Relaxed surfaces of Sr3CrO5 (P4/ncc)

Miller indices refer to the conventional cell with roughly a = 6.9 Å, c = 11.2 Å. A slab's termination, or an adsorbate's site, needn't be the most stable one. Unless it was free, the lattice is the bulk crystal's, which may come from another functional.

A (101) slab (8 Cr, 40 O and 24 Sr atoms), relaxed in r2SCAN+U with the first 38 atoms held:
72
Lattice="7.0161 0 0 0 13.2279 0 0 0 27.5466" pbc="T T F"
O 1.096 11.179 9.425
O 5.92 0.391 9.676
O 5.262 9.48 9.793
O 4.049 4.271 9.896
O 5.92 6.431 10.592
Sr 3.93 1.771 10.68
Sr 0.422 8.385 10.68
O 6.475 3.573 11.011
Sr 1.754 4.77 10.984
Cr 5.262 4.855 11.037
Cr 1.754 11.469 11.037
Sr 5.262 11.554 11.091
O 2.967 12.751 11.063
Sr 0.422 1.324 11.395
Sr 3.93 7.938 11.395
O 2.412 9.892 11.482
O 0.541 12.053 12.179
O 1.754 6.844 12.282
O 2.412 2.705 12.399
O 4.604 5.144 12.65
O 5.262 1.005 12.767
O 6.475 9.024 12.87
O 4.604 11.185 13.566
Sr 6.595 6.525 13.654
Sr 3.086 13.139 13.654
Cr 1.754 2.994 14.011
O 0.541 4.276 14.037
O 4.049 8.326 13.985
Sr 1.754 9.523 13.958
Cr 5.262 9.608 14.011
Sr 5.262 3.079 14.065
Sr 3.086 6.077 14.369
Sr 6.595 12.691 14.369
O 1.096 1.417 14.456
O 2.967 3.578 15.153
O 1.754 11.597 15.256
O 1.096 7.458 15.373
O 5.92 9.898 15.624
O 3.232 7.596 7.106
O 6.818 12.847 7.14
O 5.28 4.596 7.211
Sr 3.245 3.668 7.634
O 4.3 1.432 7.737
O 0.472 8.162 7.918
Sr 6.461 10.389 7.855
Cr 5.357 0.047 8.024
Sr 5.376 6.68 8.017
Cr 1.837 6.985 7.986
O 4.295 11.804 8.099
Sr 2.027 0.063 8.194
O 1.392 5.271 8.193
Sr 6.67 3.222 8.384
Sr 3.14 9.677 8.601
O 1.732 2.124 9.272
O 2.496 7.474 9.586
O 4.52 0.375 15.462
O 5.284 5.725 15.777
Sr 3.876 11.4 16.447
Sr 0.346 4.627 16.665
O 5.623 2.578 16.855
Sr 4.989 7.787 16.854
O 2.721 9.273 16.949
Sr 1.64 1.169 17.031
Cr 1.658 7.802 17.024
Cr 5.178 0.864 17.063
O 6.544 12.915 17.131
Sr 0.555 10.688 17.194
O 2.716 6.417 17.312
Sr 3.771 4.181 17.415
O 1.735 3.253 17.838
O 3.784 0.253 17.943
O 0.198 8.231 17.909

A (101) slab with H added as an adsorbate (8 Cr, 1 H, 40 O and 24 Sr atoms, net moment 1 μB), relaxed in r2SCAN+U with the first 21 atoms held:
73
Lattice="7.0161 0 0 0 13.2279 0 0 0 27.5466" pbc="T T F"
O 3.232 7.596 7.105
O 6.818 12.847 7.139
O 5.28 4.596 7.21
Sr 3.245 3.668 7.633
O 4.3 1.432 7.736
O 0.472 8.162 7.917
Sr 6.461 10.389 7.854
Cr 5.357 0.047 8.023
Sr 5.376 6.68 8.017
Cr 1.837 6.985 7.985
O 4.295 11.804 8.098
Sr 2.027 0.063 8.193
O 1.392 5.271 8.193
Sr 6.67 3.222 8.383
Sr 3.14 9.677 8.6
O 1.732 2.124 9.271
O 1.096 11.179 9.424
O 2.496 7.474 9.585
O 5.92 0.391 9.675
O 5.262 9.48 9.792
O 4.049 4.271 9.895
Sr 3.946 1.826 10.603
O 5.911 6.457 10.557
Sr 0.428 8.388 10.677
Sr 1.789 4.946 10.814
O 6.573 3.677 10.874
O 2.89 12.816 10.923
Cr 5.272 4.863 11.033
Cr 1.722 11.488 11.058
Sr 5.212 11.667 11.086
Sr 0.393 1.39 11.361
Sr 3.922 7.91 11.472
O 2.455 9.946 11.505
O 0.523 12.091 12.185
O 2.382 2.785 12.399
O 1.758 6.855 12.395
O 5.243 1.011 12.573
O 4.645 5.157 12.66
O 6.514 9.107 12.912
O 4.482 11.172 13.548
Sr 3.028 0.03 13.554
Sr 6.606 6.54 13.66
Cr 1.712 3.055 13.997
Sr 1.822 9.541 14.002
Cr 5.284 9.675 14.023
O 0.465 4.295 14.15
O 4.167 8.288 14.134
Sr 5.246 2.86 14.261
O 0.986 1.496 14.419
Sr 3.037 6.071 14.394
Sr 6.493 12.775 14.4
O 2.886 3.591 15.237
O 1.111 7.502 15.3
O 1.71 11.734 15.258
O 4.439 0.643 15.352
O 5.829 10.055 15.68
O 5.32 5.76 15.894
Sr 3.832 11.552 16.417
Sr 0.376 4.721 16.624
O 5.87 2.743 16.837
Sr 4.953 7.914 16.785
Sr 1.442 1.187 16.924
O 2.687 9.315 16.871
Cr 1.631 7.859 16.977
Cr 5.013 0.974 17.096
O 6.449 12.962 17.107
O 2.638 6.406 17.235
Sr 0.531 10.825 17.192
Sr 3.944 4.289 17.315
O 3.459 0.209 17.829
O 0.176 8.263 17.858
O 1.818 3.34 18.16
H 1.616 3.228 19.091

A (101) slab with H added as an adsorbate (8 Cr, 1 H, 40 O and 24 Sr atoms, net moment 1 μB), relaxed in r2SCAN+U with the first 21 atoms held:
73
Lattice="7.0161 0 0 0 13.2279 0 0 0 27.5466" pbc="T T F"
O 3.232 7.596 7.105
O 6.818 12.847 7.139
O 5.28 4.596 7.21
Sr 3.245 3.668 7.633
O 4.3 1.432 7.736
O 0.472 8.162 7.917
Sr 6.461 10.389 7.854
Cr 5.357 0.047 8.023
Sr 5.376 6.68 8.017
Cr 1.837 6.985 7.985
O 4.295 11.804 8.098
Sr 2.027 0.063 8.193
O 1.392 5.271 8.193
Sr 6.67 3.222 8.383
Sr 3.14 9.677 8.6
O 1.732 2.124 9.271
O 1.096 11.179 9.424
O 2.496 7.474 9.585
O 5.92 0.391 9.675
O 5.262 9.48 9.792
O 4.049 4.271 9.895
O 5.933 6.448 10.495
Sr 3.942 1.84 10.614
Sr 0.433 8.372 10.669
Sr 1.78 4.938 10.813
O 6.554 3.656 10.9
O 2.889 12.825 10.939
Cr 5.281 4.879 11.014
Cr 1.726 11.492 11.055
Sr 5.207 11.644 11.089
Sr 0.403 1.385 11.363
Sr 3.936 7.887 11.467
O 2.493 9.961 11.479
O 0.528 12.067 12.206
O 2.319 2.794 12.315
O 1.757 6.867 12.383
O 4.682 5.217 12.639
O 5.235 1.02 12.664
O 6.496 9.105 12.881
Sr 3.048 0.05 13.566
O 4.505 11.199 13.604
Sr 6.633 6.525 13.727
Sr 1.813 9.555 13.928
Cr 1.805 3.074 13.978
Cr 5.286 9.659 14.012
O 4.133 8.319 14.121
Sr 5.381 2.978 14.214
O 0.593 4.339 14.245
O 1.028 1.51 14.396
Sr 3.031 6.074 14.398
Sr 6.5 12.804 14.405
O 3.151 3.601 14.968
O 1.136 7.624 15.279
O 1.705 11.7 15.282
O 4.222 0.563 15.575
O 5.827 9.998 15.683
O 5.336 5.756 15.848
Sr 3.855 11.407 16.361
O 5.808 2.654 16.782
Sr 0.395 4.624 16.802
Sr 4.96 7.852 16.803
Sr 1.591 1.096 16.866
Cr 1.629 7.842 16.975
O 2.716 9.286 16.981
Cr 5.126 0.979 17.119
O 6.444 12.905 17.129
O 2.59 6.358 17.185
Sr 0.532 10.745 17.182
Sr 3.862 4.232 17.284
O 1.915 3.146 17.741
O 0.17 8.233 17.865
O 3.567 13.116 18.112
H 3.667 13.107 19.065

A (101) slab with H added as an adsorbate (8 Cr, 1 H, 40 O and 24 Sr atoms, net moment 1 μB), relaxed in r2SCAN+U with the first 21 atoms held:
73
Lattice="7.0161 0 0 0 13.2279 0 0 0 27.5466" pbc="T T F"
O 3.232 7.596 7.105
O 6.818 12.847 7.139
O 5.28 4.596 7.21
Sr 3.245 3.668 7.633
O 4.3 1.432 7.736
O 0.472 8.162 7.917
Sr 6.461 10.389 7.854
Cr 5.357 0.047 8.023
Sr 5.376 6.68 8.017
Cr 1.837 6.985 7.985
O 4.295 11.804 8.098
Sr 2.027 0.063 8.193
O 1.392 5.271 8.193
Sr 6.67 3.222 8.383
Sr 3.14 9.677 8.6
O 1.732 2.124 9.271
O 1.096 11.179 9.424
O 2.496 7.474 9.585
O 5.92 0.391 9.675
O 5.262 9.48 9.792
O 4.049 4.271 9.895
O 5.911 6.473 10.488
Sr 3.928 1.836 10.597
Sr 0.429 8.38 10.714
Sr 1.791 4.947 10.819
O 6.589 3.691 10.852
O 2.894 12.81 10.919
Cr 5.297 4.889 11
Cr 1.724 11.483 11.059
Sr 5.21 11.693 11.065
Sr 0.394 1.401 11.338
Sr 3.934 7.912 11.466
O 2.438 9.94 11.532
O 0.519 12.105 12.167
O 2.334 2.699 12.41
O 1.725 6.86 12.448
O 5.246 1.022 12.573
O 4.697 5.204 12.626
O 6.588 9.044 13.029
Sr 3.026 0.05 13.543
O 4.517 11.193 13.494
Sr 6.651 6.505 13.831
Cr 1.692 3.048 14.034
Sr 1.856 9.525 14.043
Cr 5.284 9.694 14.012
O 4.116 8.358 14.092
Sr 5.187 2.882 14.175
O 0.351 4.187 14.182
Sr 3.111 6.047 14.356
Sr 6.553 12.769 14.366
O 1.055 1.466 14.549
O 2.996 3.633 15.053
O 1.743 11.704 15.211
O 4.514 0.573 15.362
O 5.801 10.136 15.661
O 1.278 6.843 15.824
O 5.101 5.865 15.861
Sr 3.802 11.508 16.404
Sr 0.115 4.694 16.684
O 5.501 2.69 16.901
Sr 4.911 8.004 16.889
O 2.647 9.388 16.929
Cr 5.079 0.967 17.041
Sr 1.526 1.306 17.064
O 6.455 13.056 17.128
Sr 0.52 10.818 17.194
Cr 1.598 7.888 17.327
Sr 3.686 4.335 17.395
O 1.655 3.427 17.815
O 3.662 0.342 17.866
O 0.016 8.573 17.911
O 3.156 6.728 18.181
H 3.019 6.829 19.127

A (101) slab with H added as an adsorbate (8 Cr, 1 H, 40 O and 24 Sr atoms, net moment 1 μB), relaxed in r2SCAN+U with the first 21 atoms held:
73
Lattice="7.0161 0 0 0 13.2279 0 0 0 27.5466" pbc="T T F"
O 3.232 7.596 7.105
O 6.818 12.847 7.139
O 5.28 4.596 7.21
Sr 3.245 3.668 7.633
O 4.3 1.432 7.736
O 0.472 8.162 7.917
Sr 6.461 10.389 7.854
Cr 5.357 0.047 8.023
Sr 5.376 6.68 8.017
Cr 1.837 6.985 7.985
O 4.295 11.804 8.098
Sr 2.027 0.063 8.193
O 1.392 5.271 8.193
Sr 6.67 3.222 8.383
Sr 3.14 9.677 8.6
O 1.732 2.124 9.271
O 1.096 11.179 9.424
O 2.496 7.474 9.585
O 5.92 0.391 9.675
O 5.262 9.48 9.792
O 4.049 4.271 9.895
Sr 3.936 1.841 10.577
O 5.926 6.44 10.56
Sr 0.433 8.397 10.661
Sr 1.787 4.993 10.799
O 6.574 3.674 10.869
O 2.872 12.84 10.929
Cr 5.272 4.858 11.033
Cr 1.717 11.498 11.058
Sr 5.186 11.632 11.12
Sr 0.383 1.403 11.355
Sr 3.983 7.946 11.494
O 2.501 9.985 11.505
O 0.527 12.084 12.211
O 2.365 2.841 12.393
O 1.77 6.879 12.407
O 5.21 1.089 12.596
O 4.638 5.109 12.669
O 6.468 8.997 12.789
Sr 3.051 0.079 13.513
Sr 6.552 6.607 13.611
O 4.443 11.344 13.685
Cr 1.657 3.11 13.972
Sr 1.834 9.506 13.955
Cr 5.303 9.733 13.998
O 4.221 8.19 14.104
Sr 5.178 2.971 14.193
O 0.402 4.332 14.167
O 0.943 1.541 14.375
Sr 3.01 6.099 14.375
Sr 6.483 12.799 14.375
O 2.818 3.557 15.263
O 1.027 7.535 15.303
O 4.463 0.728 15.429
O 1.721 11.946 15.388
O 5.794 10.262 15.768
O 5.236 5.751 15.962
Sr 3.848 11.56 16.35
Sr 0.311 4.797 16.61
Sr 1.757 1.181 16.714
Sr 4.958 8.007 16.657
O 2.639 9.357 16.807
O 5.632 2.792 16.933
Cr 1.569 7.909 16.97
Cr 5.185 1.064 17.071
O 6.569 13.178 17.106
Sr 0.503 10.866 17.193
O 2.468 6.402 17.267
Sr 3.802 4.371 17.365
O 3.79 0.456 17.94
O 0.135 8.357 17.854
O 1.678 3.274 18.077
H 1.393 3.094 18.975

A (101) slab (8 Cr, 40 O and 24 Sr atoms), relaxed in r2SCAN+U with the first 21 atoms held:
72
Lattice="7.0161 0 0 0 13.2279 0 0 0 27.5466" pbc="T T F"
O 3.232 7.596 7.105
O 6.818 12.847 7.139
O 5.28 4.596 7.21
Sr 3.245 3.668 7.633
O 4.3 1.432 7.736
O 0.472 8.162 7.917
Sr 6.461 10.389 7.854
Cr 5.357 0.047 8.023
Sr 5.376 6.68 8.017
Cr 1.837 6.985 7.985
O 4.295 11.804 8.098
Sr 2.027 0.063 8.193
O 1.392 5.271 8.193
Sr 6.67 3.222 8.383
Sr 3.14 9.677 8.6
O 1.732 2.124 9.271
O 1.096 11.179 9.424
O 2.496 7.474 9.585
O 5.92 0.391 9.675
O 5.262 9.48 9.792
O 4.049 4.271 9.895
O 5.915 6.459 10.507
Sr 3.94 1.843 10.611
Sr 0.427 8.375 10.678
Sr 1.788 4.939 10.821
O 6.569 3.679 10.889
O 2.904 12.822 10.94
Cr 5.278 4.881 11.019
Cr 1.738 11.492 11.051
Sr 5.217 11.648 11.081
Sr 0.397 1.397 11.351
Sr 3.926 7.888 11.476
O 2.478 9.948 11.476
O 0.542 12.074 12.195
O 2.301 2.761 12.375
O 1.748 6.861 12.398
O 5.249 1.044 12.611
O 4.667 5.21 12.642
O 6.495 9.122 12.913
Sr 3.081 0.084 13.559
O 4.478 11.195 13.56
Sr 6.613 6.527 13.727
Sr 1.824 9.565 13.938
Cr 1.775 3.072 14.037
Cr 5.267 9.684 14.024
O 4.128 8.328 14.146
Sr 5.354 2.925 14.255
O 0.554 4.334 14.308
Sr 3.03 6.06 14.428
Sr 6.568 12.774 14.379
O 1.033 1.513 14.503
O 3.135 3.567 15.024
O 1.113 7.63 15.285
O 1.723 11.72 15.304
O 4.546 0.559 15.404
O 5.783 10.082 15.697
O 5.249 5.786 15.862
Sr 3.814 11.489 16.408
Sr 0.269 4.735 16.839
Sr 4.896 7.897 16.803
O 5.612 2.642 16.946
Sr 1.581 1.201 17.012
Cr 1.593 7.88 16.979
O 2.666 9.341 16.984
Cr 5.139 0.93 17.081
O 6.489 12.983 17.141
O 2.564 6.42 17.227
Sr 0.502 10.758 17.193
Sr 3.752 4.247 17.377
O 1.742 3.29 17.783
O 0.119 8.264 17.849
O 3.726 0.302 17.903
